Relaxed surfaces of PdPt5 (C2/m)

Miller indices refer to the conventional cell with roughly a = 4.8 Å, b = 8.3 Å, c = 4.8 Å, beta = 109.5°. A slab's termination, or an adsorbate's site, needn't be the most stable one. Unless it was free, the lattice is the bulk crystal's, which may come from another functional.

A (001) slab (3 Pd and 15 Pt atoms, net moment 5.8 μB), relaxed in r2SCAN with the first 6 atoms held:
18
Lattice="4.8183 0 0 -2.4091 4.1715 0 0 0 25.647" pbc="T T F"
Pd 3.223 0 11.687
Pt 0.814 1.385 11.687
Pt -1.596 2.787 11.687
Pt 0.016 0 13.96
Pt 2.425 1.396 13.96
Pt 0.016 2.775 13.96
Pd 0.005 0 7.071
Pt 2.421 1.381 7.161
Pt 0.011 2.79 7.161
Pt 1.602 0 9.426
Pt -0.789 1.384 9.423
Pt 1.621 2.787 9.423
Pd 1.627 0 16.221
Pt -0.783 1.389 16.221
Pt 1.626 2.782 16.221
Pt 3.244 0 18.504
Pt 0.826 1.398 18.512
Pt -1.584 2.774 18.512

A (13-1) slab (5 Pd and 25 Pt atoms, net moment 10.7 μB), relaxed in r2SCAN:
30
Lattice="5.5731 0 0 1.3937 7.2228 0 0 0 23.3707" pbc="T T F"
Pd 2.787 3.208 7.09
Pt 1.388 0.782 7.166
Pt 4.192 0.789 7.153
Pt 5.574 3.204 7.175
Pt 1.384 5.623 7.15
Pt 4.195 5.637 7.163
Pt 1.4 2.413 9.432
Pt 4.173 2.402 9.411
Pt 2.787 4.812 9.41
Pt 5.574 4.812 9.445
Pt 4.179 7.217 9.449
Pd 5.573 0.002 9.462
Pt 2.789 1.607 11.669
Pt 5.571 1.621 11.687
Pt 1.393 4.014 11.685
Pd 4.18 4.014 11.685
Pt 2.788 6.407 11.683
Pt 5.571 6.421 11.702
Pd 1.394 0.803 13.909
Pt 4.181 0.81 13.922
Pt 2.786 3.215 13.926
Pt 1.386 5.614 13.939
Pt 5.573 3.215 13.96
Pt 4.187 5.626 13.96
Pt 0.005 0.023 16.204
Pt 2.775 0.015 16.218
Pt 1.403 2.405 16.221
Pt 4.165 2.391 16.208
Pt 2.786 4.823 16.196
Pd 5.573 4.82 16.28

A (010) slab (6 Pd and 30 Pt atoms), relaxed in r2SCAN:
36
Lattice="5.5731 0 0 0.0006 7.8619 0 0 0 26.7944" pbc="T T F"
Pd 0.001 0.005 7.311
Pt 2.787 0.009 7.413
Pt 1.394 1.989 8.524
Pt 4.18 1.997 8.489
Pt 1.396 5.886 8.527
Pt 4.179 5.888 8.547
Pt 0.001 3.935 9.727
Pt 2.788 3.936 9.741
Pt 5.572 0.006 10.015
Pt 2.788 0.006 10.072
Pt 1.389 2.037 11.288
Pd 4.185 2.038 11.282
Pd 1.39 5.84 11.324
Pt 4.186 5.842 11.323
Pt 0 0.02 12.704
Pt 2.786 0.025 12.73
Pt 0.001 3.913 12.704
Pt 2.787 3.917 12.684
Pt 1.393 1.984 14.09
Pt 4.179 1.98 14.11
Pt 1.394 5.877 14.091
Pt 4.181 5.871 14.064
Pd 0.003 0.057 15.47
Pt 2.781 0.054 15.471
Pt 0.004 3.859 15.507
Pd 2.782 3.859 15.512
Pt 4.179 5.891 16.723
Pt 1.395 5.89 16.78
Pt 1.393 1.961 17.068
Pt 4.179 1.961 17.053
Pt 2.788 0.008 18.248
Pt 5.571 0.01 18.267
Pt 0 3.907 18.271
Pt 2.786 3.899 18.305
Pt 4.18 5.888 19.381
Pd 1.393 5.892 19.483
